Relaxed point defects in UPt8 (I4/mmm)

Each is one defect in a periodic cell, named by the atoms that it adds and removes. Nearby atoms may have rearranged, and its site needn't be the most stable one. Unless it was free, the lattice is the bulk crystal's, which may come from another functional.

One Pt vacancy (Pt47U6), relaxed in r2SCAN:
53
Lattice="0 -8.4202 -4.1283 -8.4202 -8.4202 -8.2567 0 0 -12.385" pbc="T T T"
Pt -6.979 -6.979 -18.693
Pt -7.005 -12.623 -18.578
Pt -4.198 -9.864 -18.584
Pt -7.009 -9.792 -18.594
Pt -8.392 -14.038 -16.486
Pt -5.607 -11.258 -16.492
U -8.393 -8.393 -16.539
Pt -5.627 -8.425 -16.534
Pt -2.772 -8.439 -16.502
Pt -5.62 -5.62 -16.525
Pt -4.203 -7.005 -14.45
Pt -1.372 -7.009 -14.465
Pt -1.444 -4.198 -14.455
Pt -6.997 -12.618 -14.391
Pt -4.214 -9.877 -14.436
Pt -7.026 -9.792 -14.442
Pt -7.027 -7.027 -14.445
U -4.214 -4.214 -14.449
Pt -8.4 -14.009 -12.393
Pt -5.619 -11.281 -12.38
U -8.39 -8.39 -12.361
Pt -5.617 -8.392 -12.357
Pt -2.761 -8.437 -12.393
Pt -5.598 -5.598 -12.373
Pt -2.838 -5.607 -12.364
Pt -0.005 -5.627 -12.406
Pt -2.846 -2.846 -12.353
Pt -0.019 -2.772 -12.373
Pt -6.998 -12.628 -10.375
Pt -4.204 -9.875 -10.329
Pt -7.021 -9.789 -10.31
Pt -4.198 -6.997 -10.263
Pt -1.372 -7.026 -10.314
Pt -1.456 -4.214 -10.307
Pt -1.379 -1.379 -10.316
Pt -6.974 -6.974 -10.214
U -4.292 -4.292 -10.245
Pt -5.603 -11.276 -8.281
U -8.408 -8.408 -8.253
Pt -5.589 -8.4 -8.265
Pt -2.762 -8.443 -8.257
Pt -2.861 -5.619 -8.251
Pt -0.017 -2.761 -8.264
Pt -2.849 -2.849 -8.25
U -4.298 -4.298 -6.267
Pt -4.208 -6.998 -6.247
Pt -1.369 -7.021 -6.181
Pt -1.455 -4.204 -6.2
Pt -1.374 -1.374 -6.197
Pt -2.856 -5.603 -4.153
Pt -2.847 -2.847 -4.162
Pt -0.022 -2.762 -4.129
Pt -1.384 -1.384 -2.063
